Relaxed structures from a DFT study of one Kr atom in amorphous Si4O5N2

They can include metastable forms, forms that only their symmetry keeps from distorting, and reference structures, such as a clean host or a free molecule. Many lattices were held, and may come from another functional. Learned potentials proposed many of the starting structures, and made any amorphous part.

A cell of the film with one added Kr (1 Kr, 20 N, 50 O and 40 Si atoms), relaxed in r2SCAN+rVV10:
111
Lattice="11.5754 -0.0399 0.2041 -0.0436 11.2367 -0.0769 0.205 -0.0752 11.602" pbc="T T T"
N 1.145 5.135 0.271
O 4.802 6.022 0.336
Si 11.479 6.278 0.257
O 3.183 8.762 0.277
O 0.654 7.75 0.381
O 8.951 7.998 0.439
O 8.934 1.248 0.52
Si 10.393 0.544 0.69
O 6.299 0.96 0.998
Si 1.965 8.297 1.223
O 6.084 8.788 1.377
N 10.29 5.961 1.531
Si 2.419 0.084 1.762
Si 4.15 6.017 1.827
Si 1.822 5.39 1.899
Si 9.462 7.474 1.888
O 11.111 3.135 2.013
N 2.651 6.897 1.957
N 1.483 9.804 1.997
O 3.954 11.062 2.031
N 3.265 4.474 2.173
N 10.975 0.369 2.309
Si 5.303 0.795 2.277
N 1.91 1.644 2.433
O 10.493 8.676 2.411
Si 10.704 4.637 2.602
Si 0.184 1.884 2.664
O 4.651 2.225 2.684
O 5.343 6.638 2.74
Si 6.427 7.862 2.663
Si 11.441 9.979 2.731
Si 3.182 2.883 2.943
N 8.095 7.32 2.901
N 0.611 5.289 3.103
O 6.176 0.122 3.442
O 9.647 4.286 3.809
N 6.505 8.741 4.158
O 11.55 10.091 4.348
N 11.428 2.334 4.507
Si 8.047 8.015 4.491
N 2.747 3.062 4.601
O 9.097 9.218 4.623
Si 6.232 10.347 4.619
Kr 6.265 4.247 4.721
Si 0.551 5.821 4.733
O 8.687 1.948 4.795
Si 9.868 3.064 4.88
Si 1.13 2.989 5.261
O 10.629 6.47 5.298
Si 10.329 9.932 5.367
N 1.361 7.111 5.511
O 4.951 10.415 5.601
O 7.382 11.009 5.564
O 0.708 4.511 5.67
O 8.104 6.994 5.737
Si 8.552 0.843 6.003
O 9.991 0.106 6.064
O 4.553 1.686 6.116
Si 3.319 2.708 6.198
O 9.826 3.559 6.435
Si 11.342 7.473 6.395
O 10.718 8.936 6.551
N 1.701 2.274 6.718
Si 4.816 0.281 6.844
Si 1.891 7.202 7.142
O 2.613 8.63 7.192
O 3.8 3.843 7.255
Si 8.005 6.675 7.314
N 8.424 1.547 7.553
O 7.2 5.302 7.593
O 3.456 11.074 7.569
O 2.825 6.102 7.784
N 0.29 7.241 7.81
O 6.011 0.401 7.93
Si 9.559 2.817 7.876
O 7.132 7.886 7.91
O 9.409 6.58 8.114
Si 3.433 9.577 8.15
Si 1.032 2.436 8.292
O 4.956 9.072 8.336
O 10.98 2.316 8.442
O 6.331 2.951 8.439
Si 3.002 4.64 8.418
Si 7.025 1.485 8.543
Si 7.226 4.244 8.821
Si 5.898 7.926 8.928
O 8.793 3.771 8.96
N 1.55 3.911 9.033
Si 10.569 7.192 9.112
O 1.624 1.22 9.223
O 5.045 6.589 9.172
O 2.786 9.621 9.605
O 9.885 8.583 9.671
N 3.678 4.654 10.008
O 7.37 1.256 10.11
O 6.573 4.82 10.189
Si 5.089 5.498 10.39
O 10.992 6.278 10.4
O 6.514 8.094 10.414
Si 2.178 4.097 10.675
Si 1.702 1.256 10.84
Si 3.518 10.017 10.98
O 5.141 10.23 10.993
Si 9.337 9.213 11.075
N 7.874 10.143 11.242
O 2.372 2.646 11.342
Si 7.725 0.601 11.545
O 11.716 1.288 11.485
Si 6.406 9.295 11.465
N 2.637 0.083 11.633
O 10.502 10.208 11.597

A cell of the film with one added Kr (1 Kr, 20 N, 50 O and 40 Si atoms), relaxed in r2SCAN+rVV10:
111
Lattice="11.5754 -0.0399 0.2041 -0.0436 11.2367 -0.0769 0.205 -0.0752 11.602" pbc="T T T"
N 2.432 0.152 0.042
N 1.156 5.134 0.286
O 4.793 6.012 0.311
Si 11.494 6.279 0.261
O 3.198 8.762 0.276
O 0.674 7.748 0.386
O 8.958 8.001 0.441
O 8.934 1.246 0.523
Si 10.395 0.543 0.692
O 6.299 0.981 0.992
Si 1.985 8.297 1.229
O 6.095 8.795 1.363
N 10.305 5.964 1.534
Si 2.431 0.087 1.772
Si 4.17 6.009 1.81
Si 1.837 5.395 1.914
Si 9.481 7.477 1.886
O 11.123 3.139 2.018
N 2.675 6.898 1.964
N 1.503 9.802 2.006
O 3.969 11.08 2.034
N 3.277 4.474 2.182
N 10.988 0.369 2.307
Si 5.317 0.813 2.281
N 1.921 1.644 2.447
O 10.513 8.678 2.408
Si 10.716 4.642 2.608
Si 6.455 7.862 2.638
Si 0.192 1.886 2.669
O 4.67 2.238 2.723
O 5.402 6.613 2.678
Si 11.458 9.98 2.732
N 8.116 7.323 2.896
Si 3.191 2.887 2.961
N 0.622 5.295 3.114
O 6.2 0.129 3.43
O 9.654 4.293 3.813
N 6.519 8.747 4.132
O 11.564 10.095 4.348
N 11.425 2.335 4.51
Si 8.059 8.023 4.481
N 2.742 3.067 4.616
O 9.105 9.232 4.606
Si 6.24 10.349 4.603
Si 0.55 5.826 4.745
O 8.662 1.973 4.798
Si 9.864 3.069 4.881
Si 1.121 2.99 5.271
O 10.625 6.478 5.294
Si 10.331 9.947 5.356
N 1.352 7.113 5.533
Kr 4.768 6.32 5.582
O 4.953 10.424 5.576
O 7.385 11.005 5.559
O 0.703 4.513 5.68
O 8.118 7.006 5.731
O 9.992 0.128 6.036
Si 8.545 0.85 5.993
O 4.554 1.699 6.125
Si 3.305 2.704 6.213
O 9.837 3.547 6.443
Si 11.327 7.487 6.393
O 10.706 8.951 6.545
N 1.686 2.267 6.728
Si 4.816 0.279 6.831
Si 1.858 7.201 7.173
O 2.602 8.617 7.212
O 3.767 3.84 7.277
Si 7.998 6.657 7.301
O 7.209 5.266 7.546
O 3.452 11.065 7.546
N 8.42 1.535 7.55
N 0.255 7.257 7.813
O 6.008 0.389 7.923
Si 9.558 2.801 7.879
O 2.739 6.095 7.872
O 7.112 7.856 7.898
O 9.385 6.563 8.132
Si 3.43 9.576 8.149
Si 1.021 2.413 8.307
O 4.954 9.07 8.328
O 6.324 2.938 8.429
Si 2.965 4.621 8.445
Si 7.02 1.474 8.538
O 10.97 2.287 8.455
Si 7.223 4.232 8.797
Si 5.884 7.914 8.918
O 8.787 3.758 8.957
N 1.526 3.882 9.066
Si 10.546 7.189 9.12
O 1.629 1.199 9.23
O 5.021 6.582 9.159
O 2.79 9.635 9.606
O 9.865 8.583 9.669
N 3.671 4.625 10.017
O 7.369 1.254 10.105
O 6.568 4.824 10.156
Si 5.079 5.484 10.37
O 10.997 6.286 10.408
O 6.502 8.093 10.402
Si 2.175 4.079 10.698
Si 1.703 1.246 10.848
Si 3.523 10.02 10.982
O 5.144 10.241 10.987
Si 9.334 9.216 11.076
N 7.873 10.146 11.236
O 2.372 2.63 11.365
Si 7.725 0.605 11.543
O 11.714 1.288 11.484
Si 6.405 9.297 11.451
O 10.503 10.208 11.596

A cell of the film with one added Kr (1 Kr, 20 N, 50 O and 40 Si atoms), relaxed in r2SCAN+rVV10:
111
Lattice="11.5754 -0.0399 0.2041 -0.0436 11.2367 -0.0769 0.205 -0.0752 11.602" pbc="T T T"
N 2.452 0.207 0.062
N 1.132 5.177 0.296
Si 11.462 6.307 0.28
O 3.173 8.792 0.268
O 4.826 6.029 0.359
O 0.645 7.778 0.388
O 8.95 1.249 0.532
O 8.909 7.995 0.486
Si 10.405 0.532 0.696
O 6.299 1.016 1.008
Si 1.967 8.314 1.224
O 6.032 8.772 1.383
N 10.278 5.971 1.556
Si 2.431 0.102 1.791
Si 4.149 6.019 1.842
Si 1.817 5.412 1.917
Si 9.44 7.474 1.924
O 11.125 3.137 2.025
N 2.655 6.916 1.958
N 1.494 9.816 2.012
O 3.969 11.092 2.061
N 3.257 4.491 2.193
N 10.99 0.368 2.319
Si 5.316 0.834 2.295
O 10.498 8.667 2.422
N 1.919 1.655 2.465
Si 10.705 4.639 2.612
Si 0.191 1.888 2.683
O 4.666 2.259 2.726
Si 6.39 7.864 2.679
Si 11.447 9.972 2.745
O 5.333 6.617 2.78
N 8.058 7.328 2.918
Si 3.186 2.902 2.97
N 0.609 5.297 3.119
O 6.21 0.148 3.436
O 9.64 4.271 3.806
N 6.448 8.76 4.169
O 11.537 10.054 4.367
N 11.434 2.338 4.529
Si 8 8.053 4.487
O 9.02 9.294 4.516
N 2.758 3.074 4.628
Si 6.215 10.38 4.622
Si 0.538 5.814 4.749
O 8.669 1.968 4.82
Si 9.866 3.067 4.892
Si 1.139 2.993 5.285
O 10.585 6.374 5.313
Si 10.263 9.91 5.322
N 1.285 7.138 5.535
O 4.919 10.507 5.58
O 7.359 11.027 5.59
O 0.736 4.518 5.691
O 8.096 7.044 5.739
O 9.973 0.092 6.031
Si 8.545 0.85 6.017
O 4.588 1.786 6.201
Si 3.329 2.782 6.24
O 9.843 3.564 6.446
Si 11.239 7.419 6.402
O 10.498 8.825 6.467
N 1.718 2.321 6.76
Si 4.822 0.34 6.862
Si 1.814 7.28 7.163
O 2.513 8.723 7.197
O 3.769 3.972 7.256
Si 7.965 6.677 7.304
O 7.16 5.293 7.546
N 8.453 1.546 7.577
O 3.457 11.125 7.574
O 2.78 6.225 7.844
N 0.209 7.278 7.823
O 6.027 0.4 7.946
Si 9.574 2.839 7.893
O 7.102 7.888 7.91
O 9.361 6.545 8.118
Si 3.402 9.625 8.142
Si 1.06 2.536 8.331
O 4.911 9.068 8.299
O 6.333 2.943 8.446
Si 2.983 4.75 8.445
O 11.005 2.398 8.488
Kr 11.498 10.572 8.549
Si 7.044 1.484 8.56
Si 7.209 4.256 8.798
O 8.779 3.799 8.949
Si 5.867 7.95 8.922
N 1.531 4.025 9.062
Si 10.495 7.176 9.137
O 5.035 6.605 9.184
O 1.76 1.395 9.278
O 2.787 9.683 9.611
O 9.749 8.521 9.714
N 3.674 4.698 10.031
O 7.391 1.258 10.125
O 6.574 4.84 10.171
Si 5.098 5.52 10.406
O 10.965 6.286 10.425
O 6.481 8.139 10.406
Si 2.173 4.156 10.702
Si 1.736 1.328 10.89
Si 3.514 10.06 10.99
O 5.134 10.273 11.009
Si 9.289 9.204 11.121
N 7.849 10.155 11.298
O 2.35 2.727 11.425
O 11.731 1.264 11.474
Si 6.376 9.313 11.486
Si 7.728 0.618 11.571
O 10.479 10.188 11.618

A cell of the film with one added Kr (1 Kr, 20 N, 50 O and 40 Si atoms), relaxed in r2SCAN+rVV10:
111
Lattice="11.5754 -0.0399 0.2041 -0.0436 11.2367 -0.0769 0.205 -0.0752 11.602" pbc="T T T"
N 1.171 5.114 0.246
Si 11.506 6.259 0.231
O 3.206 8.741 0.248
O 4.822 6.014 0.303
O 0.682 7.729 0.355
O 8.981 7.97 0.411
O 8.956 1.215 0.495
Si 10.418 0.516 0.665
O 6.312 0.924 0.967
Si 1.993 8.275 1.199
O 6.102 8.743 1.344
Kr 7.343 4.024 1.534
N 10.324 5.945 1.511
Si 2.442 0.064 1.74
Si 4.181 5.992 1.8
Si 1.853 5.369 1.873
N 2.683 6.876 1.932
Si 9.492 7.454 1.863
O 11.13 3.116 1.995
N 1.51 9.782 1.973
O 3.977 11.043 2.011
N 3.295 4.45 2.143
N 11.001 0.348 2.284
Si 5.328 0.773 2.256
N 1.934 1.624 2.411
O 10.519 8.658 2.386
Si 0.206 1.865 2.643
Si 10.736 4.622 2.584
Si 6.452 7.83 2.639
O 4.681 2.202 2.685
O 5.377 6.595 2.725
Si 11.468 9.958 2.708
Si 3.208 2.862 2.922
N 8.123 7.302 2.872
N 0.646 5.27 3.079
O 6.211 0.094 3.407
O 9.691 4.285 3.807
N 6.528 8.716 4.131
O 11.576 10.071 4.324
N 11.45 2.314 4.487
Si 8.073 7.996 4.461
N 2.77 3.048 4.578
O 9.118 9.204 4.595
Si 6.258 10.325 4.588
Si 0.578 5.809 4.707
O 8.692 1.958 4.779
Si 9.894 3.054 4.865
Si 1.151 2.975 5.238
O 10.655 6.463 5.263
Si 10.348 9.922 5.337
N 1.384 7.101 5.486
O 7.404 10.994 5.534
O 0.732 4.499 5.645
O 4.973 10.402 5.563
O 8.134 6.965 5.698
O 10.01 0.102 6.019
Si 8.568 0.835 5.973
O 4.583 1.679 6.086
Si 3.341 2.691 6.174
O 9.863 3.537 6.424
Si 11.362 7.466 6.362
O 10.735 8.927 6.525
N 1.721 2.257 6.695
Si 4.84 0.267 6.809
Si 1.905 7.185 7.12
O 3.822 3.826 7.229
O 2.633 8.61 7.176
Si 8.02 6.634 7.27
N 8.445 1.526 7.531
O 7.218 5.25 7.514
O 3.475 11.06 7.528
O 2.832 6.078 7.757
N 0.3 7.222 7.779
O 6.033 0.379 7.899
Si 9.581 2.794 7.86
O 7.135 7.838 7.862
O 9.414 6.546 8.092
Si 3.458 9.566 8.12
Si 1.053 2.412 8.271
O 4.986 9.07 8.3
O 10.999 2.29 8.431
O 6.344 2.921 8.423
Si 3.018 4.619 8.392
Si 7.045 1.459 8.521
Si 7.237 4.223 8.772
O 8.804 3.752 8.934
Si 5.914 7.912 8.89
N 1.57 3.887 9.011
O 5.03 6.597 9.146
Si 10.58 7.163 9.083
O 1.649 1.196 9.199
O 9.899 8.556 9.641
O 2.816 9.614 9.576
N 3.697 4.635 9.98
O 7.393 1.225 10.086
O 6.585 4.835 10.122
Si 5.099 5.497 10.354
O 11.017 6.257 10.374
O 6.546 8.074 10.371
Si 2.201 4.075 10.65
Si 1.727 1.235 10.817
Si 9.362 9.186 11.048
Si 3.545 9.998 10.955
O 5.168 10.202 10.968
N 7.898 10.112 11.222
O 2.397 2.625 11.317
Si 6.43 9.262 11.437
Si 7.746 0.569 11.521
O 11.741 1.265 11.463
N 2.664 0.063 11.611
O 10.529 10.181 11.568

A cell of the film with one added Kr (1 Kr, 20 N, 50 O and 40 Si atoms), relaxed in r2SCAN+rVV10:
111
Lattice="11.6314 -0.2561 0.1706 -0.2457 10.8403 -0.216 0.1691 -0.2202 11.2723" pbc="T T T"
Si 8.29 3.294 0.128
O 3.541 6.157 0.241
O 6.744 9.849 0.203
N 11.217 9.033 0.415
N 8.32 8.067 0.627
O 5.246 1.028 0.829
O 2.014 8.103 0.824
O 7.978 4.708 0.906
O 10.881 0.724 1.01
O 5.469 4.841 1.033
N 2.632 1.937 1.25
O 8.961 2.354 1.27
Si 9.831 8.453 1.302
Si 2.999 7.011 1.51
Si 0.614 8.629 1.465
Si 7.583 9.425 1.565
O 0.084 3.105 1.83
Si 4.097 1.387 1.922
Si 10.376 1.894 1.97
Si 6.789 4.982 1.951
N 10.849 7.396 2.2
N 9.078 9.698 2.33
Si 1.539 2.621 2.426
O 4.267 7.535 2.408
O 2.042 6.299 2.58
O 6.685 6.444 2.64
O 6.449 9.654 2.683
O 4.566 2.629 2.837
N 1.063 9.54 2.806
O 3.759 0.128 2.93
O 6.853 3.879 3.124
O 2.027 3.885 3.335
Si 5.34 6.895 3.446
O 6.633 1.347 3.638
N 1.389 1.366 3.575
N 10.163 1.373 3.578
Si 2.325 -0.079 3.672
Si 5.879 2.758 3.748
O 11.427 5.154 3.707
Si 1.421 5.322 3.696
Si 10.664 6.596 3.694
Si 9.603 -0.239 3.973
Si 6.728 -0.169 4.151
O 4.681 5.592 4.206
O 9.118 6.368 4.18
Si 0.331 9.398 4.381
Si 11.547 1.107 4.615
O 5.865 7.862 4.619
N 10.74 10.31 4.742
N 7.966 10.542 4.778
N 11.519 7.546 4.874
O 5.228 10.324 4.877
N 1.792 10.12 5.087
O 1.698 5.858 5.232
N 5.446 3.199 5.348
Si 5.39 4.933 5.527
O 6.873 5.569 5.538
Si 8.453 5.812 5.563
O 0.127 2.313 5.727
Si 5.264 8.909 5.668
O 9.111 4.368 5.863
Si 0.755 6.995 5.944
O 3.772 8.51 6.014
O 9.095 1.865 6.387
Si 8.205 0.536 6.504
Si 2.462 9.352 6.459
O 6.737 1.173 6.693
Si 5.443 2.128 6.697
O 8.77 6.825 6.79
O 1.459 8.136 6.841
O 4.626 5.351 6.893
O 4.24 1.083 7.023
O 6.136 9.028 7.002
Si 9.074 3.326 7.082
O 11.296 6.121 7.122
Si 11.544 1.988 7.501
N 8.302 10.466 7.718
O 11.132 0.423 7.822
Si 10.034 6.905 7.806
O 2.806 10.122 7.871
N 10.493 3.272 7.975
O 10.285 8.505 8.036
O 1.308 2.645 8.056
N 5.375 3.075 8.081
O 7.897 3.745 8.145
Si 4.523 4.547 8.309
Si 6.83 9.722 8.292
Si 9.919 10.108 8.258
Si 4.209 0.355 8.511
O 2.974 4.561 8.724
Si 6.617 3.526 9.149
O 9.812 5.868 9.072
Kr 3.662 7.672 9.132
N 5.853 -0.062 9.187
Si 1.64 3.782 9.177
O 7.337 8.463 9.216
Si 10.495 4.373 9.298
O 0.436 4.823 9.482
N 5.613 4.916 9.604
O 10.157 10.316 9.844
N 3.952 1.272 9.957
O 9.64 3.568 10.418
O 1.414 0.329 10.506
Si 5.669 1.114 10.511
N 7.003 2.435 10.469
O 1.848 2.975 10.538
Si 2.494 1.527 10.848
Si 7.221 8.136 10.787
Si 11.346 10.347 10.955
Si 5.259 5.645 11.097
O 6.076 7.052 11.117

A cell of the film with one added Kr (1 Kr, 20 N, 50 O and 40 Si atoms), relaxed in r2SCAN+rVV10:
111
Lattice="11.6314 -0.2561 0.1706 -0.2457 10.8403 -0.216 0.1691 -0.2202 11.2723" pbc="T T T"
Si 8.254 3.294 0.137
O 3.547 6.333 0.169
O 6.8 9.883 0.189
N 11.225 9.073 0.454
N 8.333 8.071 0.64
O 5.247 1.007 0.851
O 7.918 4.713 0.886
O 10.815 0.753 0.955
O 5.406 4.92 1.026
O 2.076 8.257 0.95
N 2.614 1.879 1.251
O 8.931 2.384 1.302
Si 9.842 8.464 1.316
Si 3.035 7.092 1.516
Si 0.616 8.685 1.516
Si 7.597 9.438 1.571
O 0.081 3.086 1.818
Si 4.083 1.354 1.932
Si 6.739 4.991 1.936
Si 10.357 1.899 1.965
N 10.863 7.406 2.196
Si 1.536 2.604 2.417
O 4.303 7.564 2.437
N 9.083 9.694 2.354
O 2.075 6.299 2.525
O 6.698 6.446 2.638
O 6.444 9.673 2.668
O 4.527 2.612 2.839
N 1.018 9.588 2.866
O 3.751 0.111 2.962
O 6.79 3.88 3.103
O 2.039 3.891 3.278
Si 5.372 6.907 3.463
N 1.393 1.389 3.608
N 10.169 1.368 3.574
Si 1.436 5.327 3.635
Si 2.317 -0.063 3.717
O 6.606 1.355 3.651
O 11.441 5.164 3.659
Si 10.663 6.599 3.68
Si 5.836 2.757 3.752
Si 9.605 -0.235 3.991
Si 6.718 -0.165 4.149
O 4.692 5.612 4.218
O 9.121 6.345 4.168
Si 0.319 9.415 4.439
Si 11.542 1.124 4.63
O 5.949 7.862 4.623
N 10.728 10.334 4.791
N 7.955 10.552 4.775
N 11.498 7.548 4.87
O 5.235 10.307 4.889
N 1.805 10.133 5.131
O 1.704 5.847 5.176
N 5.41 3.193 5.358
Si 5.385 4.932 5.536
O 6.88 5.54 5.543
Si 8.458 5.798 5.556
O 0.113 2.338 5.738
Si 5.296 8.885 5.668
O 9.121 4.36 5.87
Si 0.754 6.965 5.899
O 3.802 8.436 5.945
O 9.084 1.869 6.38
Si 2.521 9.295 6.442
Si 8.194 0.543 6.499
O 6.726 1.181 6.707
Si 5.415 2.117 6.714
O 8.782 6.813 6.78
O 1.48 8.109 6.755
O 4.621 5.368 6.896
O 6.124 9.013 7.028
O 4.237 1.043 7.058
Si 9.06 3.321 7.09
O 11.314 6.093 7.101
Si 11.538 1.986 7.511
N 8.316 10.46 7.694
O 11.142 0.418 7.824
Si 10.055 6.887 7.786
O 2.943 9.955 7.892
N 10.474 3.254 7.992
O 10.31 8.491 7.994
O 1.304 2.634 8.067
N 5.339 3.078 8.09
O 7.871 3.735 8.145
Si 9.931 10.088 8.232
Si 4.499 4.559 8.305
Si 6.862 9.713 8.291
Si 4.251 0.278 8.532
O 2.947 4.589 8.707
O 9.83 5.858 9.061
N 5.892 -0.087 9.211
Si 6.588 3.531 9.153
Si 1.644 3.768 9.186
O 7.414 8.47 9.206
Si 10.477 4.351 9.312
O 0.407 4.748 9.534
Kr 1.712 7.484 9.475
N 5.591 4.941 9.593
O 10.151 10.268 9.823
N 3.961 1.201 9.968
O 9.6 3.565 10.425
O 1.387 0.344 10.478
Si 5.675 1.086 10.53
N 6.97 2.438 10.479
O 1.93 2.974 10.539
Si 2.505 1.497 10.842
Si 7.266 8.165 10.776
Si 11.328 10.356 10.943
Si 5.248 5.719 11.065
O 6.086 7.11 11.06

A cell of the film with one added Kr (1 Kr, 20 N, 50 O and 40 Si atoms), relaxed in r2SCAN+rVV10:
111
Lattice="11.6314 -0.2561 0.1706 -0.2457 10.8403 -0.216 0.1691 -0.2202 11.2723" pbc="T T T"
Si 8.246 3.333 0.115
O 3.544 6.39 0.127
O 6.803 9.922 0.163
N 11.224 9.127 0.447
N 8.336 8.111 0.619
O 5.249 1.04 0.832
O 10.802 0.806 0.916
O 7.904 4.755 0.856
O 2.076 8.307 0.923
O 5.391 4.967 1.002
N 2.614 1.91 1.23
O 8.925 2.433 1.286
Si 9.842 8.508 1.299
Si 3.033 7.137 1.482
Si 0.618 8.731 1.5
Si 7.596 9.479 1.547
O 0.083 3.123 1.796
Si 4.084 1.388 1.912
Si 10.354 1.943 1.941
Si 6.729 5.033 1.909
N 10.865 7.45 2.179
N 9.08 9.737 2.334
Si 1.537 2.64 2.394
O 4.299 7.602 2.409
O 2.072 6.334 2.484
O 6.695 6.488 2.612
O 6.44 9.717 2.641
O 4.525 2.651 2.815
O 3.754 0.15 2.949
N 1.026 9.623 2.854
O 6.783 3.923 3.077
O 2.043 3.929 3.25
Si 5.369 6.947 3.437
N 10.171 1.408 3.549
N 1.395 1.427 3.589
O 6.607 1.397 3.628
O 11.443 5.205 3.634
Si 1.438 5.366 3.602
Si 2.321 -0.025 3.705
Si 5.834 2.797 3.729
Si 10.664 6.639 3.66
Si 9.604 -0.194 3.969
Si 6.718 -0.123 4.124
O 9.122 6.383 4.146
O 4.69 5.654 4.194
Si 0.319 9.455 4.424
Si 11.542 1.164 4.607
O 5.949 7.905 4.594
N 10.727 10.374 4.768
N 11.499 7.587 4.853
O 5.239 10.35 4.868
N 8.2 -0.248 4.967
O 1.711 5.887 5.142
N 1.804 10.171 5.121
N 5.407 3.231 5.336
Si 5.382 4.971 5.512
O 6.877 5.579 5.519
Si 8.456 5.833 5.532
Si 5.301 8.926 5.643
O 0.113 2.378 5.714
O 9.116 4.394 5.844
Si 0.76 6.998 5.874
O 3.807 8.476 5.918
O 9.085 1.905 6.354
Si 2.525 9.326 6.425
Si 8.194 0.581 6.476
O 6.727 1.222 6.688
Si 5.411 2.153 6.692
O 1.494 8.131 6.736
O 8.782 6.846 6.756
O 4.617 5.407 6.872
O 4.239 1.072 7.039
O 6.128 9.049 7.004
Si 9.057 3.356 7.065
O 11.316 6.123 7.07
Si 11.539 2.023 7.487
N 8.319 10.496 7.668
O 11.145 0.455 7.799
Si 10.059 6.919 7.758
O 2.95 9.98 7.878
O 1.305 2.671 8.044
N 10.47 3.289 7.968
O 10.313 8.525 7.957
N 5.331 3.115 8.067
O 7.866 3.768 8.12
Si 9.934 10.121 8.203
Si 4.494 4.599 8.281
Si 6.867 9.748 8.267
Si 4.256 0.307 8.512
O 2.94 4.637 8.684
O 9.835 5.893 9.035
Si 6.582 3.567 9.129
N 5.898 -0.054 9.19
Si 1.645 3.802 9.164
O 7.423 8.506 9.181
Si 10.473 4.383 9.289
O 0.401 4.768 9.521
Kr 1.564 7.52 9.473
N 5.588 4.98 9.567
O 10.157 10.292 9.795
N 3.965 1.23 9.948
O 9.59 3.602 10.4
O 1.386 0.383 10.454
Si 5.677 1.118 10.51
N 6.965 2.474 10.457
O 1.944 3.01 10.516
Si 2.509 1.53 10.82
Si 7.273 8.203 10.752
Si 5.246 5.763 11.035
O 6.092 7.148 11.033
Si 11.571 -0.441 11.135

A cell of the film with one added Kr (1 Kr, 20 N, 50 O and 40 Si atoms), relaxed in r2SCAN+rVV10:
111
Lattice="11.6314 -0.2561 0.1706 -0.2457 10.8403 -0.216 0.1691 -0.2202 11.2723" pbc="T T T"
Si 8.236 3.283 0.141
O 3.517 6.321 0.109
O 6.771 9.834 0.202
N 11.224 9.07 0.448
N 8.335 8.043 0.641
O 7.874 4.72 0.841
O 2.05 8.253 0.837
O 5.247 1.009 0.894
O 10.757 0.728 0.979
O 5.357 4.899 1.042
N 2.62 1.867 1.283
O 8.896 2.389 1.326
Si 9.841 8.459 1.313
Si 3.001 7.092 1.446
Si 0.625 8.685 1.501
Si 7.582 9.397 1.576
O 0.046 3.059 1.809
Si 6.715 4.979 1.921
Si 4.087 1.36 1.983
Si 10.315 1.885 1.981
N 10.868 7.42 2.209
N 9.068 9.682 2.348
Si 1.504 2.594 2.406
O 1.996 6.342 2.45
O 4.26 7.501 2.413
O 6.669 6.427 2.637
O 6.437 9.611 2.685
O 4.551 2.592 2.923
N 1.051 9.558 2.874
O 3.743 0.118 3.012
O 6.829 3.851 3.066
O 2.013 3.936 3.166
Si 5.329 6.862 3.459
O 6.652 1.302 3.613
N 1.36 1.391 3.623
N 10.133 1.359 3.591
Si 1.412 5.361 3.578
O 11.416 5.166 3.657
Si 10.66 6.611 3.69
Si 2.306 -0.065 3.752
Si 5.92 2.721 3.763
Si 9.587 -0.259 3.988
Si 6.723 -0.208 4.152
O 4.707 5.539 4.226
O 9.123 6.352 4.172
Si 0.312 9.4 4.441
Si 11.503 1.106 4.645
O 5.864 7.837 4.619
N 10.715 10.307 4.771
N 7.954 10.509 4.79
N 11.49 7.545 4.901
O 5.234 10.297 4.893
O 1.713 5.899 5.112
N 1.772 10.116 5.173
N 5.624 3.156 5.393
Si 5.452 4.898 5.544
O 6.903 5.585 5.523
Si 8.481 5.794 5.561
Si 5.261 8.875 5.678
Kr 2.707 3.178 5.842
O 9.111 4.341 5.88
Si 0.762 6.96 5.92
O 11.66 2.021 5.96
O 3.768 8.452 5.984
O 9.057 1.843 6.407
Si 8.207 0.489 6.521
Si 2.48 9.28 6.507
Si 5.46 2.06 6.74
O 6.74 1.094 6.775
O 8.809 6.801 6.787
O 4.691 5.34 6.907
O 1.479 8.057 6.859
O 6.105 8.985 7.033
O 4.292 0.956 7.083
Si 9.035 3.302 7.102
O 11.323 6.048 7.104
Si 11.481 1.938 7.57
N 8.315 10.395 7.708
O 11.117 0.361 7.843
Si 10.073 6.851 7.801
N 10.444 3.235 8.017
O 10.332 8.448 8.038
O 2.898 9.941 7.958
N 5.319 3.027 8.107
O 1.208 2.566 8.212
O 7.845 3.718 8.155
Si 4.489 4.52 8.301
Si 6.848 9.669 8.304
Si 9.918 10.034 8.263
Si 4.254 0.233 8.572
O 2.921 4.577 8.673
O 9.826 5.834 9.075
Si 6.566 3.494 9.166
Si 1.634 3.769 9.23
O 7.4 8.421 9.213
N 5.887 -0.139 9.257
Si 10.474 4.334 9.336
O 0.407 4.773 9.553
N 5.569 4.897 9.6
O 10.128 10.252 9.848
N 3.964 1.174 9.998
O 1.357 0.393 10.511
N 6.965 2.406 10.489
O 9.611 3.539 10.453
Si 5.674 1.052 10.564
O 2 3.018 10.589
Si 7.257 8.121 10.784
Si 2.516 1.508 10.869
Si 11.309 10.363 10.96
Si 5.225 5.684 11.06
O 6.086 7.059 11.074
